Relaxed structures: Pm-3m BaSnO3(100) on P4mm BaTiO3(100)

1 cell of BaSnO3(100) on 1 of BaTiO3(100), with [001] along [010]; the film is strained by −2.1% and −3.6% in the plane and +2.1% along its normal. The learned potential PET-MAD placed the film on the substrate, for up to three pairs of terminations. DFT then relaxed up to 6 Å on each side of the interface, with the rest of the substrate held and the rest of the film rigid, and the same atoms of each slab alone.

The interface (10 Ba, 30 O, 5 Sn and 5 Ti atoms), relaxed in r2SCAN+rVV10:
50
Lattice="3.9762 0 0 0 4.0379 0 0 0 51.84" pbc="T T F"
O 1.981 1.968 6.534
Ba 0.01 0.02 6.579
O 3.968 1.98 8.444
Ti 2.004 2.074 8.427
O 1.986 3.969 8.437
Ba 0.004 0.014 10.484
O 1.986 1.972 10.474
O 0 1.974 12.444
Ti 1.988 2.087 12.444
O 1.988 3.953 12.444
Ba 0 0.013 14.432
O 1.988 1.974 14.432
O 0 1.974 16.42
Ti 1.988 2.087 16.42
O 1.988 3.953 16.42
Ba 0 0.013 18.409
O 1.988 1.974 18.409
O 0.035 1.975 20.396
Ti 1.933 2.096 20.396
O 1.999 3.948 20.395
Ba 3.956 0.016 22.385
O 2.004 1.974 22.385
O 0.036 1.975 24.374
Ti 1.931 2.092 24.373
O 1.998 3.951 24.374
O 2 1.983 26.345
Ba 3.966 4.037 26.365
O 0.002 2.002 28.457
Sn 1.989 2.001 28.457
O 1.989 4.018 28.459
O 1.99 2 30.555
Ba 0.001 4.019 30.555
O 0.002 2.001 32.651
Sn 1.99 2.001 32.651
O 1.99 4.02 32.651
O 1.99 2.001 34.755
Ba 0.002 4.02 34.755
O 0.002 2.001 36.859
Sn 1.99 2.001 36.859
O 1.99 4.02 36.859
O 1.99 2.001 38.963
Ba 0.002 4.02 38.963
O 0.002 2.001 41.066
Sn 1.99 1.999 41.055
O 1.991 4.018 41.059
O 1.989 1.999 43.155
Ba 0.001 4.017 43.206
Sn 1.989 1.999 45.213
O 1.991 4.018 45.223
O 0.002 1.998 45.303

The strained slab of Pm-3m BaSnO3(100) alone (5 Ba, 15 O and 5 Sn atoms), relaxed in r2SCAN+rVV10:
25
Lattice="3.9762 0 0 0 4.0379 0 0 0 32" pbc="T T F"
O 1.988 2.007 6.534
Ba 0 4.025 6.621
O 0 2.007 8.633
Sn 1.988 2.007 8.603
O 1.988 4.026 8.622
O 1.988 2.007 10.718
Ba 0 4.026 10.732
O 0.001 2.007 12.816
Sn 1.989 2.007 12.816
O 1.989 4.026 12.816
O 1.989 2.007 14.92
Ba 0.001 4.026 14.92
O 0.001 2.007 17.024
Sn 1.989 2.007 17.024
O 1.989 4.026 17.024
O 1.989 2.007 19.128
Ba 0.001 4.026 19.128
O 0.001 2.007 21.23
Sn 1.989 2.006 21.22
O 1.99 4.025 21.224
O 1.988 2.006 23.319
Ba 3.976 4.024 23.37
Sn 1.988 2.006 25.377
O 1.99 4.024 25.388
O 0 2.005 25.468

The interface (10 Ba, 30 O, 5 Sn and 5 Ti atoms), relaxed in r2SCAN+rVV10:
50
Lattice="3.9762 0 0 0 4.0379 0 0 0 53.76" pbc="T T F"
O 0.096 1.929 7.436
O 2.035 3.887 7.458
Ti 1.912 2.096 7.569
Ba 3.957 0.009 9.369
O 2.011 1.966 9.449
O 0.048 1.962 11.436
O 2.007 3.935 11.439
Ti 1.919 2.101 11.454
Ba 0 0.013 13.422
O 1.988 1.974 13.422
O 0 1.974 15.41
Ti 1.988 2.087 15.41
O 1.988 3.953 15.41
Ba 0 0.013 17.398
O 1.988 1.974 17.398
O 0 1.974 19.386
Ti 1.988 2.087 19.386
O 1.988 3.953 19.386
Ba 3.967 0.013 21.368
O 1.996 1.972 21.37
O 0.035 1.972 23.36
Ti 1.934 2.09 23.36
O 1.999 3.948 23.36
O 1.999 1.98 25.33
Ba 3.967 4.033 25.349
O 0.002 1.998 27.442
Sn 1.989 1.997 27.442
O 1.989 4.015 27.443
O 1.99 1.997 29.54
Ba 0.001 4.016 29.538
O 0.002 1.997 31.637
Sn 1.99 1.997 31.636
O 1.99 4.016 31.637
O 1.989 1.997 33.733
Ba 0.001 4.016 33.733
O 0.001 1.997 35.837
Sn 1.989 1.997 35.837
O 1.989 4.016 35.837
O 1.989 1.997 37.941
Ba 0.001 4.016 37.941
O 0.001 1.997 40.045
Sn 1.989 1.997 40.045
O 1.989 4.016 40.045
O 1.989 1.997 42.144
Ba 3.975 4.014 42.124
O 0.001 1.995 44.232
O 1.989 4.014 44.243
Sn 1.989 1.995 44.255
Ba 0.002 4.014 46.248
O 1.987 1.995 46.328

The strained slab of Pm-3m BaSnO3(100) alone (5 Ba, 15 O and 5 Sn atoms), relaxed in r2SCAN+rVV10:
25
Lattice="3.9762 0 0 0 4.0379 0 0 0 32" pbc="T T F"
O 0 1.999 6.54
Sn 1.988 1.999 6.63
O 1.988 4.018 6.62
Ba 0 4.018 8.637
O 1.988 2 8.68
O 0 2 10.767
Sn 1.988 2 10.781
O 1.988 4.019 10.776
O 1.988 2 12.873
Ba 0 4.019 12.873
O 0 2 14.977
Sn 1.988 2 14.977
O 1.988 4.019 14.977
O 1.988 2 17.081
Ba 0 4.019 17.081
O 0 2 19.185
Sn 1.988 2 19.185
O 1.988 4.019 19.185
O 1.988 2.001 21.284
Ba 3.974 4.017 21.264
O 0 1.999 23.372
Sn 1.988 1.998 23.395
O 1.988 4.017 23.383
Ba 0 4.017 25.387
O 1.986 1.998 25.468

The interface (10 Ba, 30 O, 5 Sn and 5 Ti atoms), relaxed in r2SCAN+rVV10:
50
Lattice="3.9762 0 0 0 4.0379 0 0 0 53.76" pbc="T T F"
Ba 0.01 0.02 7.422
O 1.981 1.968 7.377
O 3.968 1.98 9.288
Ti 2.004 2.074 9.27
O 1.986 3.969 9.28
Ba 0.004 0.014 11.328
O 1.986 1.972 11.317
O 0 1.974 13.288
Ti 1.988 2.087 13.288
O 1.988 3.953 13.288
Ba 0 0.013 15.276
O 1.988 1.974 15.276
O 0 1.974 17.264
Ti 1.988 2.087 17.264
O 1.988 3.953 17.264
Ba 0 0.013 19.252
O 1.988 1.974 19.252
O 0.044 1.973 21.231
Ti 1.918 2.094 21.233
O 2 3.948 21.25
O 2.023 1.983 23.226
Ba 3.933 4.034 23.264
O 0.085 2.006 25.073
Ti 1.834 2.004 25.17
O 2.038 4.021 25.357
O 2.103 2.001 27.179
Sn 2.159 4.02 27.489
O 0.159 4.02 27.742
Ba 0.164 2.001 29.58
O 2.149 4.021 29.582
O 2.148 2.002 31.655
O 0.161 4.021 31.71
Sn 2.149 4.021 31.682
Ba 0.16 2.002 33.778
O 2.148 4.021 33.778
O 2.148 2.002 35.882
O 0.16 4.021 35.882
Sn 2.148 4.021 35.882
Ba 0.16 2.002 37.986
O 2.148 4.021 37.986
O 2.148 2.002 40.09
O 0.16 4.021 40.09
Sn 2.148 4.021 40.09
Ba 0.158 2 42.169
O 2.148 4.021 42.19
O 2.148 2 44.288
O 0.16 4.019 44.277
Sn 2.148 4.019 44.3
Ba 0.16 2 46.293
O 2.146 4.019 46.373
